Relaxed point defects in Ca12Al14O33 (P1)

Each is one defect in a periodic cell, named by the atoms that it adds and removes. Nearby atoms may have rearranged, and its site needn't be the most stable one. Unless it was free, the lattice is the bulk crystal's, which may come from another functional.

One O vacancy (Al14Ca12O32, charge +2), loosely relaxed in r2SCAN:
58
Lattice="-10.3686 0.0016 0.0094 -3.4286 -4.8607 -8.4973 -3.4299 -4.909 8.4727" pbc="T T T"
Al -11.305 -5.387 -6.338
O -11.901 -3.765 -6.334
Al -6.132 -4.885 -6.048
O -9.753 -5.708 -5.545
O -4.575 -5.417 -5.387
Ca -3.586 -3.278 -5.177
O -7.142 -4.954 -4.594
Al -8.838 -5.059 -4.216
Ca -7.041 -2.497 -4.216
O -9.316 -3.427 -3.839
O -14.316 -7.491 -3.677
O -4.99 -3.265 -3.213
Ca -5.455 -5.616 -3.065
O -9.142 -6.145 -2.89
Al -9.602 -2.453 -2.386
O -8.051 -1.609 -2.259
Al -13.503 -7.501 -2.102
O -11.775 -7.505 -2.109
Al -8.323 -7.497 -2.109
O -6.593 -7.507 -2.109
O -2.869 -1.604 -1.924
Al -4.416 -2.456 -1.798
O -14.309 -8.872 -1.324
O -14.32 -6.146 -1.307
Ca -10.648 -5.619 -1.135
O -5.44 -1.175 -1.127
O -10.171 -3.267 -0.973
Al -7.134 -0.791 -1.027
O -9.131 -7.501 -0.531
O -4.137 -3.437 -0.351
Ca -5.45 -7.63 0.011
Al -3.656 -5.069 0.017
Ca -1.859 -2.511 0.021
O -12.33 -4.969 0.403
O -7.599 -1.281 0.579
Ca -8.77 -3.296 0.995
O -3.272 -0.829 1.03
Al -8.831 -6.902 1.077
O -9.76 -5.434 1.184
Ca -5.317 -2.075 1.19
O -4.57 -5.721 1.345
O -7.134 -6.635 1.351
Al -11.314 -4.907 1.852
O -11.042 -3.161 1.981
Al -6.124 -5.412 2.137
O -6.711 -3.786 2.141
O -9.288 -8.049 2.304
O -8.889 -1.749 2.941
Ca -13.936 -6.967 3.102
Al -10.585 -2.024 3.216
O -11.886 -5.725 3.264
O -5.846 -6.176 3.711
Ca -7.21 -2.764 4.269
Ca -12.381 -4.415 5.23
Al -5.383 -5.693 5.317
O -14.06 -6.079 5.424
O -5.697 -4.004 5.602
Ca -7.203 -4.42 7.544

One Ca vacancy (Al14Ca11O33, charge -2), loosely relaxed in r2SCAN:
58
Lattice="-10.3686 0.0016 0.0094 -3.4286 -4.8607 -8.4973 -3.4299 -4.909 8.4727" pbc="T T T"
Al -11.27 -5.435 -6.341
O -11.89 -3.811 -6.245
Al -6.12 -4.912 -6.087
O -9.642 -5.581 -5.718
O -4.62 -5.47 -5.304
Ca -3.579 -3.32 -5.257
O -7.134 -4.933 -4.627
Al -8.847 -5.089 -4.276
Ca -7.053 -2.528 -4.282
O -9.284 -3.421 -3.935
O -14.24 -7.546 -3.675
O -5.002 -3.25 -3.283
Ca -5.496 -5.638 -3.077
O -9.06 -6.015 -2.847
Al -9.602 -2.468 -2.473
O -6.624 -7.537 -2.32
O -8.041 -1.631 -2.331
Al -8.361 -7.496 -2.231
Al -13.546 -7.514 -2.025
O -2.844 -1.679 -2.05
Al -4.398 -2.468 -1.853
O -11.885 -7.573 -1.619
O -14.442 -8.907 -1.384
O -14.313 -6.046 -1.437
O -5.436 -1.155 -1.251
Ca -10.662 -5.664 -1.206
O -10.121 -3.34 -1.085
Al -7.136 -0.796 -1.087
O -9.106 -7.434 -0.61
O -4.199 -3.456 -0.426
Ca -5.955 -8.354 -0.044
Al -3.641 -5.061 -0.047
Ca -1.539 -2.064 -0.031
O -0.338 -0.294 0.034
O -12.311 -5.01 0.344
O -7.536 -1.256 0.53
Ca -8.778 -3.231 0.95
Al -8.818 -6.921 1.015
O -3.355 -0.843 1.037
Ca -5.347 -2.122 1.127
O -9.739 -5.445 1.18
O -7.11 -6.769 1.3
O -4.465 -5.701 1.345
O -6.713 -3.915 1.573
Al -11.322 -4.897 1.78
Al -6.099 -5.466 1.95
O -11.095 -3.171 1.993
O -9.301 -8.066 2.247
O -8.905 -1.763 2.829
Ca -13.936 -7.013 3
O -11.861 -5.742 3.198
Al -10.549 -2.045 3.213
O -5.884 -6.145 3.595
Al -5.397 -5.686 5.213
Ca -12.394 -4.433 5.171
O -14.067 -6.137 5.253
O -5.687 -4.044 5.602
Ca -7.108 -4.429 7.488

One Ca vacancy (Al14Ca11O33, charge -1, atomic moments summing to 0.8 μB), loosely relaxed in r2SCAN:
58
Lattice="-10.3686 0.0016 0.0094 -3.4286 -4.8607 -8.4973 -3.4299 -4.909 8.4727" pbc="T T T"
Al -11.284 -5.424 -6.347
O -11.919 -3.803 -6.289
Al -6.12 -4.911 -6.086
O -9.657 -5.568 -5.726
O -4.607 -5.453 -5.326
Ca -3.583 -3.297 -5.214
O -7.147 -4.957 -4.647
Al -8.857 -5.102 -4.272
Ca -7.067 -2.549 -4.275
O -9.304 -3.44 -3.913
O -14.248 -7.526 -3.675
O -5.024 -3.273 -3.256
Ca -5.513 -5.645 -3.088
O -9.04 -6.023 -2.831
Al -9.61 -2.467 -2.468
O -6.607 -7.557 -2.27
O -8.054 -1.616 -2.339
Al -8.346 -7.506 -2.219
O -2.85 -1.689 -2.064
Al -13.544 -7.5 -2.034
Al -4.406 -2.474 -1.848
O -11.885 -7.527 -1.622
O -14.427 -8.902 -1.387
O -14.361 -6.071 -1.407
Ca -10.633 -5.658 -1.202
O -5.445 -1.172 -1.225
Al -7.143 -0.798 -1.092
O -10.145 -3.284 -1.049
O -9.071 -7.503 -0.586
O -4.126 -3.428 -0.401
Ca -5.802 -8.14 -0.046
Al -3.644 -5.067 -0.043
Ca -1.702 -2.295 -0.037
O -0.306 -0.306 -0.015
O -12.307 -4.946 0.324
O -7.605 -1.244 0.514
Al -8.816 -6.925 1.024
Ca -8.755 -3.265 0.969
O -3.282 -0.828 0.993
Ca -5.346 -2.092 1.126
O -9.748 -5.456 1.157
O -7.107 -6.754 1.303
O -4.469 -5.742 1.329
O -6.675 -3.897 1.565
Al -11.322 -4.908 1.779
Al -6.089 -5.453 1.959
O -11.104 -3.178 2
O -9.28 -8.067 2.262
O -8.92 -1.757 2.807
Ca -13.934 -7.028 3.012
O -11.867 -5.769 3.18
Al -10.557 -2.042 3.21
O -5.876 -6.139 3.594
Ca -12.383 -4.433 5.141
Al -5.391 -5.687 5.213
O -14.061 -6.126 5.261
O -5.679 -4.051 5.621
Ca -7.154 -4.417 7.457

One Al vacancy (Al13Ca12O33, charge -3), loosely relaxed in r2SCAN:
58
Lattice="-10.3686 0.0016 0.0094 -3.4286 -4.8607 -8.4973 -3.4299 -4.909 8.4727" pbc="T T T"
O -11.805 -3.762 -6.401
Al -11.227 -5.395 -6.338
Al -6.102 -4.965 -6.035
O -9.584 -5.642 -5.764
O -12.188 -6.387 -5.252
Ca -3.568 -3.307 -5.288
O -4.572 -5.378 -5.222
O -7.129 -4.993 -4.595
Al -8.852 -5.081 -4.274
O -9.244 -3.406 -4.025
O -14.262 -7.524 -3.695
O -5.022 -3.078 -3.446
O -9.478 -6.025 -3.005
Ca -5.52 -5.588 -3.002
Al -9.505 -2.527 -2.522
O -6.618 -7.441 -2.355
O -7.959 -1.701 -2.342
Al -13.552 -7.599 -2.078
O -11.839 -7.705 -1.987
Al -4.56 -2.486 -1.899
O -2.957 -1.744 -1.941
Al -8 -8.268 -1.7
O -14.452 -6.347 -1.231
O -9.935 -3.331 -1.08
O -5.451 -1.152 -1.121
Ca -10.609 -5.584 -1.032
Al -7.173 -0.889 -1.037
O -4.851 -3.698 -0.668
O -9.185 -7.567 -0.594
O -12.524 -4.491 -0.345
Al -3.769 -4.997 -0.158
Ca -15.979 -8.007 -0.062
Ca -11.827 -2.314 -0.082
O -7.624 -1.356 0.582
Al -8.763 -6.945 0.971
O -9.563 -5.463 1.027
Ca -8.844 -3.425 1.005
Ca -5.337 -2.227 1.142
O -3.307 -0.965 1.094
O -7.033 -6.696 1.294
O -4.469 -5.484 1.397
O -10.769 -2.721 1.781
Al -6.086 -5.422 2.106
O -9.244 -8.141 2.176
O -6.721 -3.816 2.245
Ca -13.835 -6.857 3.019
Al -10.472 -1.934 3.241
O -12.003 -5.75 3.417
O -5.87 -6.237 3.673
Ca -10.533 -7.272 3.989
Ca -7.171 -2.741 4.484
Ca -12.381 -4.475 5.133
Al -5.42 -5.858 5.314
O -14.106 -6.257 5.357
O -5.696 -4.171 5.632
O -10.938 -4.136 7.112
Ca -7.153 -4.52 7.619
O -3.831 -4.616 7.845

One Al vacancy (Al13Ca12O33, charge -2, atomic moments summing to 0.8 μB), loosely relaxed in r2SCAN:
58
Lattice="-10.3686 0.0016 0.0094 -3.4286 -4.8607 -8.4973 -3.4299 -4.909 8.4727" pbc="T T T"
O -11.786 -3.756 -6.51
Al -11.2 -5.378 -6.36
Al -6.103 -4.956 -6.031
O -9.62 -5.733 -5.646
O -12.211 -6.324 -5.284
Ca -3.521 -3.327 -5.282
O -4.577 -5.373 -5.234
O -7.122 -4.918 -4.579
Al -8.811 -5.157 -4.207
O -9.408 -3.556 -3.883
O -14.197 -7.488 -3.683
O -4.954 -3.101 -3.426
Ca -5.437 -5.552 -3.021
O -9.127 -6.315 -2.944
O -6.571 -7.449 -2.473
Al -9.528 -2.513 -2.471
O -7.92 -1.812 -2.298
Al -8.245 -7.775 -2.113
Al -13.551 -7.593 -2.04
O -11.825 -7.636 -1.957
Al -4.503 -2.465 -1.89
O -2.887 -1.731 -1.912
O -14.525 -6.381 -1.184
O -5.399 -1.115 -1.146
Al -7.127 -0.9 -1.059
Ca -10.652 -5.582 -0.982
O -10.016 -3.304 -1.039
O -7.698 -9.207 -0.774
O -9.141 -7.508 -0.587
O -4.78 -3.666 -0.64
O -12.53 -4.632 -0.298
Ca -5.697 -7.944 -0.191
Al -3.795 -5.037 -0.118
Ca -11.954 -2.5 -0.004
O -7.563 -1.357 0.577
Al -8.748 -6.912 1.008
O -9.554 -5.439 1.004
Ca -8.859 -3.403 0.996
O -3.306 -0.992 1.121
Ca -5.339 -2.255 1.168
O -7.018 -6.702 1.319
O -4.475 -5.444 1.452
O -10.79 -2.753 1.814
O -9.231 -8.143 2.161
Al -6.081 -5.435 2.161
O -6.775 -3.848 2.275
Ca -13.833 -6.912 3.015
Al -10.474 -1.917 3.238
O -11.965 -5.899 3.42
O -5.793 -6.292 3.702
Ca -10.491 -7.356 4.051
Ca -7.262 -2.77 4.381
Ca -12.316 -4.456 4.998
Al -5.377 -5.81 5.335
O -14.037 -6.125 5.452
O -5.801 -4.129 5.504
O -10.983 -4.164 7.062
Ca -7.037 -4.53 7.627

One interstitial O atom (Al14Ca12O34, charge -2), loosely relaxed in r2SCAN:
60
Lattice="-10.3686 0.0016 0.0094 -3.4286 -4.8607 -8.4973 -3.4299 -4.909 8.4727" pbc="T T T"
Al -11.288 -5.416 -6.419
O -11.947 -3.818 -6.372
Al -6.107 -4.888 -6.095
O -9.663 -5.56 -5.789
O -4.495 -5.36 -5.59
Ca -3.577 -3.288 -5.24
O -7.104 -5.008 -4.637
Al -8.841 -5.056 -4.333
Ca -6.99 -2.487 -4.297
O -9.194 -3.355 -4.074
O -14.599 -7.477 -3.896
O -5.009 -3.287 -3.305
O -9.464 -6.032 -3.095
Ca -5.459 -5.81 -3.033
Al -9.573 -2.452 -2.596
O -8.002 -1.645 -2.398
O -6.681 -7.553 -2.224
O -11.868 -7.469 -2.171
O -2.771 -1.984 -1.989
Al -4.43 -2.535 -1.85
Al -8.117 -8.316 -1.612
Ca -10.614 -5.612 -1.268
Al -13.315 -7.598 -1.229
O -5.414 -1.161 -1.247
O -14.449 -6.246 -1.13
O -10.013 -3.266 -1.129
Al -7.133 -0.836 -1.127
Ca -10.881 -9.082 -0.653
O -9.24 -7.404 -0.571
O -7.459 -9.502 -0.463
O -4.519 -3.567 -0.435
Ca -5.713 -8.024 -0.057
Ca -1.4 -1.855 -0.117
Al -3.733 -5.026 0.069
O -12.379 -4.838 0.299
O -12.641 -7.962 0.386
O -7.606 -1.331 0.483
Ca -8.707 -3.319 0.915
Al -8.833 -6.864 1.017
O -3.309 -0.869 1.03
O -9.732 -5.375 1.114
Ca -5.308 -2.093 1.133
O -7.12 -6.585 1.263
O -4.48 -5.589 1.552
Al -11.305 -4.784 1.694
O -10.918 -3.054 1.771
O -6.707 -3.765 2.114
O -9.302 -8.03 2.235
Al -6.118 -5.4 2.154
Ca -13.462 -7.269 2.404
O -8.834 -1.766 2.926
O -11.761 -5.656 3.119
Al -10.572 -2.003 3.135
O -6.174 -6.131 3.745
Ca -7.204 -2.796 4.431
Ca -12.362 -4.395 5.125
O -14.095 -6.111 5.302
Al -5.451 -5.849 5.293
O -5.833 -4.206 5.765
O -11.005 -4.101 7.05

One interstitial Ca atom (Al14Ca13O33, charge +2), loosely relaxed in r2SCAN:
60
Lattice="-10.3686 0.0016 0.0094 -3.4286 -4.8607 -8.4973 -3.4299 -4.909 8.4727" pbc="T T T"
Al -11.284 -5.436 -6.346
O -11.897 -3.821 -6.251
Al -6.128 -4.944 -6.036
O -9.656 -5.694 -5.733
O -4.525 -5.426 -5.414
Ca -3.599 -3.281 -5.251
O -7.092 -5.068 -4.556
Al -8.836 -5.037 -4.361
O -9.12 -3.339 -4.073
O -14.382 -7.596 -3.761
O -5.011 -3.186 -3.363
Ca -5.264 -5.585 -3.127
O -9.446 -5.916 -3.002
Al -9.439 -2.567 -2.507
O -7.994 -1.551 -2.397
O -11.777 -7.767 -2.239
Al -13.497 -7.613 -2.219
O -6.683 -7.14 -1.961
Al -4.492 -2.496 -1.858
O -2.904 -1.708 -1.924
Al -8.002 -8.255 -1.556
O -13.952 -6.064 -1.541
Ca -8.035 -5.387 -1.388
O -14.361 -8.874 -1.349
Ca -11.049 -5.728 -1.341
O -5.463 -1.168 -1.156
O -9.57 -3.6 -1.11
Al -7.167 -0.799 -1.057
O -9.241 -7.326 -0.6
O -7.343 -9.475 -0.509
O -4.591 -3.651 -0.543
Al -3.695 -5.077 -0.108
Ca -1.398 -1.783 -0.04
Ca -15.951 -7.975 0.098
O -12.398 -4.799 0.331
O -7.677 -1.301 0.534
O -3.266 -0.867 1.024
Al -8.945 -6.906 1.082
Ca -8.711 -3.329 1.125
Ca -5.282 -2.13 1.099
O -7.231 -6.551 1.237
O -4.59 -5.875 1.181
O -9.835 -5.432 1.277
Al -11.398 -4.749 1.766
O -10.957 -3.029 1.832
Al -6.089 -5.447 2.039
O -6.621 -3.804 2.109
O -9.33 -8.106 2.255
Ca -13.927 -6.973 3.019
O -8.804 -1.796 3.025
O -12.013 -5.528 3.198
Al -10.527 -2.034 3.194
O -5.825 -6.186 3.64
Ca -10.435 -7.261 4.104
Ca -6.999 -2.791 4.321
Ca -12.462 -4.481 5.209
Al -5.387 -5.833 5.299
O -14.091 -6.331 5.428
O -5.546 -4.122 5.654
Ca -7.239 -4.488 7.52

One interstitial Ca atom (Al14Ca13O33, charge +1, atomic moments summing to 0.3 μB), loosely relaxed in r2SCAN:
60
Lattice="-10.3686 0.0016 0.0094 -3.4286 -4.8607 -8.4973 -3.4299 -4.909 8.4727" pbc="T T T"
Al -11.296 -5.425 -6.34
O -11.875 -3.801 -6.235
Al -6.149 -4.927 -6.044
O -9.668 -5.709 -5.743
O -4.545 -5.418 -5.44
Ca -3.575 -3.279 -5.243
O -7.118 -5.082 -4.574
Al -8.858 -5.039 -4.37
O -9.147 -3.343 -4.073
O -14.416 -7.577 -3.774
O -4.9 -3.205 -3.33
Ca -5.33 -5.545 -3.084
O -9.492 -5.922 -3.028
Al -9.505 -2.552 -2.519
O -8.065 -1.531 -2.367
O -11.797 -7.789 -2.299
Al -13.513 -7.598 -2.248
O -2.894 -1.605 -1.963
O -6.706 -7.164 -1.946
Al -4.418 -2.501 -1.821
O -13.91 -6.021 -1.583
Al -8.028 -8.252 -1.536
O -14.344 -8.866 -1.356
Ca -11.108 -5.73 -1.414
Ca -8.088 -5.373 -1.391
O -5.47 -1.204 -1.161
O -9.824 -3.569 -1.144
Al -7.172 -0.808 -1.063
O -9.272 -7.337 -0.562
O -4.143 -3.501 -0.412
Al -3.609 -5.114 -0.086
Ca -1.458 -1.813 -0.062
Ca -15.971 -7.993 0.099
O -12.317 -5.146 0.442
O -7.706 -1.243 0.532
Ca -8.692 -3.298 1.031
O -3.298 -0.816 1.006
Al -8.934 -6.915 1.119
O -4.612 -5.884 1.133
Ca -5.288 -2.157 1.08
O -7.209 -6.662 1.295
O -9.696 -5.385 1.374
Al -11.311 -4.816 1.82
O -11.005 -3.057 1.817
Al -6.109 -5.454 1.994
O -6.63 -3.809 2.112
O -9.371 -8.088 2.302
Ca -13.89 -6.93 2.986
O -8.839 -1.797 2.991
Al -10.567 -2.039 3.167
O -11.917 -5.556 3.274
O -5.818 -6.154 3.607
Ca -10.407 -7.325 4.228
Ca -7.013 -2.795 4.282
Ca -12.474 -4.471 5.218
Al -5.382 -5.77 5.251
O -14.09 -6.274 5.35
O -5.549 -4.069 5.633
Ca -7.271 -4.475 7.506
O -3.945 -4.642 7.979

One interstitial Al atom (Al15Ca12O33, charge +3), relaxed in r2SCAN:
60
Lattice="-10.3686 0.0016 0.0094 -3.4286 -4.8607 -8.4973 -3.4299 -4.909 8.4727" pbc="T T T"
Al -11.347 -5.501 -6.356
O -11.903 -3.864 -6.222
Al -6.109 -4.961 -6.064
O -9.686 -5.726 -5.808
O -4.502 -5.393 -5.409
Ca -3.567 -3.266 -5.203
O -7.103 -5.184 -4.627
Al -8.826 -5.04 -4.482
O -9.075 -3.346 -4.13
O -5.029 -3.078 -3.378
O -9.511 -5.9 -3.089
Ca -5.357 -5.42 -3.077
O -10.683 -1.679 -2.574
Al -9.254 -2.711 -2.492
O -7.948 -1.545 -2.438
O -11.834 -7.882 -2.329
Al -13.57 -7.678 -2.294
O -2.989 -1.521 -1.924
O -7.03 -6.607 -1.823
Al -4.514 -2.427 -1.85
Al -8.509 -5.624 -1.679
O -13.85 -6.058 -1.629
Ca -11.398 -5.78 -1.585
Al -8.024 -8.086 -1.508
O -14.46 -8.869 -1.352
O -8.984 -3.986 -1.238
O -5.515 -1.174 -1.034
Al -7.224 -0.803 -1.027
O -9.265 -6.97 -0.626
O -4.43 -3.63 -0.58
O -7.365 -9.218 -0.421
Al -3.633 -5.104 -0.142
Ca -1.336 -1.607 -0.071
Ca -5.571 -7.937 0.197
O -12.305 -4.964 0.31
O -7.885 -1.324 0.502
O -3.228 -0.88 0.986
O -4.564 -5.916 1.113
Ca -8.594 -3.465 1.139
Ca -5.174 -2.197 1.123
Al -8.912 -6.819 1.156
O -7.196 -6.615 1.457
O -9.77 -5.421 1.702
O -10.962 -2.998 1.738
Al -11.401 -4.731 1.8
Al -5.993 -5.476 2.089
O -6.524 -3.836 2.15
O -9.409 -8.137 2.152
Ca -13.878 -7.052 2.92
O -8.821 -1.87 3.066
O -12.152 -5.479 3.197
Al -10.573 -2.054 3.171
O -5.573 -6.174 3.691
Ca -10.395 -7.099 3.983
Ca -6.989 -2.899 4.252
O -11.084 -2.767 4.705
Ca -12.523 -4.565 5.2
Al -5.27 -5.838 5.383
O -5.308 -4.066 5.631
Ca -7.32 -4.497 7.592

O in place of one Ca atom (Al14Ca11O34, charge +2), loosely relaxed in r2SCAN:
59
Lattice="-10.3686 0.0016 0.0094 -3.4286 -4.8607 -8.4973 -3.4299 -4.909 8.4727" pbc="T T T"
Al -11.272 -5.461 -6.279
Al -6.126 -4.916 -6.082
O -11.801 -3.859 -5.934
O -9.707 -5.864 -5.526
O -4.544 -5.405 -5.447
Ca -3.547 -3.262 -5.281
O -7.098 -5.025 -4.596
Al -8.805 -5.099 -4.245
Ca -7.028 -2.528 -4.24
O -9.269 -3.452 -3.913
O -14.389 -7.488 -3.742
O -4.958 -3.221 -3.294
Ca -5.315 -5.498 -3.114
O -9.078 -6.1 -2.844
Al -9.615 -2.497 -2.459
O -8.062 -1.672 -2.255
O -11.758 -7.588 -2.222
Al -13.498 -7.497 -2.187
Al -8.461 -7.516 -2.092
O -6.624 -7.501 -2.007
O -2.872 -1.56 -1.965
Al -4.399 -2.454 -1.853
O -14.136 -6.027 -1.497
Ca -10.743 -5.614 -1.198
O -10.228 -3.3 -1.06
O -5.46 -1.228 -1.135
Al -7.151 -0.81 -1.036
O -6.172 -8.131 -0.676
O -9.213 -7.56 -0.536
O -6.802 -9.185 -0.44
O -4.104 -3.459 -0.437
Al -3.657 -5.113 -0.043
Ca -1.867 -2.52 -0.025
O -12.33 -4.997 0.382
O -7.604 -1.235 0.586
Ca -8.783 -3.301 0.897
Al -8.864 -6.925 1.049
O -3.291 -0.873 1.012
O -9.766 -5.439 1.096
Ca -5.299 -2.173 1.148
O -7.179 -6.649 1.33
O -4.5 -5.59 1.38
Al -11.302 -4.912 1.803
O -11.054 -3.166 1.917
Al -6.108 -5.447 2.026
O -6.763 -3.834 2.021
O -9.355 -8.071 2.262
O -8.879 -1.862 2.905
Ca -13.917 -6.952 3.011
O -11.805 -5.736 3.239
Al -10.591 -2.037 3.155
O -5.878 -6.142 3.651
Ca -7.213 -2.895 4.163
Ca -12.268 -4.53 5.147
Al -5.366 -5.707 5.249
O -14.035 -6.098 5.329
O -5.631 -4.002 5.511
O -10.813 -4.063 6.988
Ca -7.254 -4.48 7.542

O in place of one Ca atom (Al14Ca11O34, charge -2), loosely relaxed in r2SCAN:
59
Lattice="-10.3686 0.0016 0.0094 -3.4286 -4.8607 -8.4973 -3.4299 -4.909 8.4727" pbc="T T T"
Al -11.238 -5.391 -6.265
Al -6.076 -4.886 -6.083
O -11.807 -3.844 -5.841
O -9.657 -5.765 -5.55
O -4.494 -5.376 -5.435
Ca -3.492 -3.16 -5.18
O -7.09 -4.899 -4.654
Ca -7.061 -2.488 -4.297
Al -8.749 -5.126 -4.194
O -9.188 -3.472 -3.846
O -14.216 -7.478 -3.719
O -5.102 -3.196 -3.272
Ca -5.347 -5.55 -3.13
O -6.658 -7.217 -2.88
O -9.172 -6.191 -2.902
Al -9.5 -2.48 -2.418
O -7.946 -1.677 -2.205
Al -8.164 -7.651 -2.124
Al -13.464 -7.476 -2.108
O -11.729 -7.526 -2.087
O -2.873 -1.892 -2.097
Al -4.469 -2.486 -1.833
O -14.13 -5.993 -1.459
O -14.214 -8.868 -1.409
Ca -10.599 -5.65 -1.196
O -5.367 -1.135 -1.11
O -10.066 -3.315 -1.011
Al -7.076 -0.74 -1.017
O -9.113 -7.357 -0.587
O -4.279 -3.486 -0.395
Ca -1.751 -2.407 -0.076
Al -3.656 -5.076 -0.008
O -12.306 -4.888 0.346
O -7.526 -1.21 0.61
Al -8.769 -6.863 1.038
Ca -8.71 -3.28 0.967
O -3.286 -0.918 1.083
O -9.736 -5.396 1.164
Ca -5.276 -2.105 1.182
O -7.159 -6.534 1.525
O -4.441 -5.562 1.454
Al -11.3 -4.862 1.801
O -11.011 -3.119 1.931
O -6.678 -3.761 2.124
O -9.322 -8.056 2.186
Al -6.03 -5.384 2.186
O -8.829 -1.827 2.887
Ca -13.923 -6.947 3.113
O -11.822 -5.729 3.192
Al -10.535 -2.009 3.184
O -5.741 -6.092 3.784
Ca -7.156 -2.757 4.308
O -13.929 -6.182 5.271
Al -5.238 -5.698 5.504
Ca -12.478 -4.298 5.458
O -5.788 -4.013 5.524
O -3.737 -4.185 7.201
O -4.72 -5.292 7.441
Ca -6.99 -4.447 7.566

O in place of one Ca atom (Al14Ca11O34, charge -4), loosely relaxed in r2SCAN:
59
Lattice="-10.3686 0.0016 0.0094 -3.4286 -4.8607 -8.4973 -3.4299 -4.909 8.4727" pbc="T T T"
Al -6.18 -4.942 -6.088
O -11.962 -3.895 -6.082
O -9.582 -5.629 -5.735
Al -11.304 -5.395 -5.404
O -4.674 -5.514 -5.294
Ca -3.614 -3.344 -5.168
O -7.21 -4.93 -4.669
Ca -7.053 -2.542 -4.345
Al -9.014 -5.094 -4.145
O -9.121 -3.326 -3.956
O -14.278 -7.62 -3.692
O -11 -5.114 -3.69
O -5.032 -3.294 -3.261
Ca -5.7 -5.681 -3.051
O -8.593 -5.944 -2.673
Al -9.544 -2.452 -2.488
O -8.005 -1.545 -2.44
O -6.51 -7.693 -2.177
Al -8.236 -7.554 -2.1
O -2.824 -1.722 -2.101
Al -13.564 -7.528 -2.048
Al -4.382 -2.493 -1.864
O -11.902 -7.633 -1.651
O -14.317 -6.029 -1.512
Ca -10.705 -5.641 -1.546
O -5.369 -1.121 -1.362
O -14.403 -8.92 -1.347
O -10.046 -3.289 -1.075
Al -7.077 -0.823 -1.143
O -9.165 -7.425 -0.588
O -4.176 -3.47 -0.426
Al -3.612 -5.093 -0.093
Ca -1.57 -2.122 -0.069
O -0.582 -0.238 -0.111
Ca -16.228 -8.636 0.126
O -12.263 -5.035 0.244
O -7.502 -1.46 0.362
Al -8.801 -6.927 1.019
Ca -8.71 -3.204 0.966
O -3.384 -0.868 1.014
Ca -5.454 -2.098 1.12
O -7.071 -6.855 1.285
O -4.417 -5.804 1.292
O -9.665 -5.44 1.317
O -6.659 -3.995 1.585
Al -11.309 -4.922 1.712
Al -6.051 -5.548 1.914
O -11.181 -3.184 1.958
O -9.277 -8.1 2.234
O -8.969 -1.86 2.831
Ca -13.927 -7.082 3.032
O -11.915 -5.753 3.114
Al -10.619 -2.099 3.205
O -5.862 -6.144 3.59
O -14.051 -6.149 5.234
Al -5.368 -5.677 5.211
Ca -12.368 -4.473 5.163
O -5.63 -4.025 5.615
Ca -7.076 -4.433 7.502

O in place of one Ca atom (Al14Ca11O34, charge +1, atomic moments summing to 0.9 μB), loosely relaxed in r2SCAN:
59
Lattice="-10.3686 0.0016 0.0094 -3.4286 -4.8607 -8.4973 -3.4299 -4.909 8.4727" pbc="T T T"
Al -11.27 -5.43 -6.289
Al -6.137 -4.92 -6.088
O -11.794 -3.856 -5.912
O -9.694 -5.846 -5.55
O -4.544 -5.397 -5.472
Ca -3.513 -3.265 -5.306
O -7.095 -5.047 -4.594
Al -8.808 -5.096 -4.256
Ca -7.03 -2.525 -4.242
O -9.249 -3.447 -3.915
O -14.371 -7.468 -3.756
O -4.956 -3.23 -3.297
Ca -5.31 -5.523 -3.117
O -9.127 -6.11 -2.877
Al -9.612 -2.509 -2.453
O -11.746 -7.574 -2.228
Al -13.488 -7.517 -2.193
O -8.055 -1.706 -2.235
Al -8.451 -7.491 -2.102
O -6.645 -7.492 -2.143
O -2.867 -1.572 -1.957
Al -4.395 -2.468 -1.854
O -14.127 -6.045 -1.495
Ca -10.748 -5.643 -1.186
O -10.24 -3.318 -1.062
O -5.443 -1.243 -1.134
Al -7.134 -0.813 -1.043
O -6.187 -8.064 -0.652
O -9.212 -7.525 -0.542
O -6.661 -9.184 -0.431
O -4.108 -3.48 -0.443
Al -3.669 -5.134 -0.037
Ca -1.887 -2.549 -0.026
O -12.343 -5.009 0.4
O -7.583 -1.238 0.583
Ca -8.774 -3.296 0.91
O -3.292 -0.889 1.006
Al -8.877 -6.913 1.064
O -9.779 -5.424 1.115
Ca -5.318 -2.175 1.136
O -7.222 -6.642 1.408
O -4.523 -5.596 1.383
Al -11.311 -4.909 1.818
O -11.063 -3.157 1.911
Al -6.131 -5.449 2.047
O -6.758 -3.823 2.036
O -9.425 -8.079 2.238
O -8.874 -1.853 2.886
Ca -13.954 -6.971 3.018
Al -10.584 -2.025 3.141
O -11.809 -5.716 3.264
O -5.861 -6.134 3.671
Ca -7.201 -2.86 4.172
Ca -12.278 -4.503 5.184
Al -5.361 -5.704 5.266
O -14.033 -6.104 5.354
O -5.654 -4.007 5.546
O -10.781 -4.095 6.94
Ca -7.249 -4.469 7.528
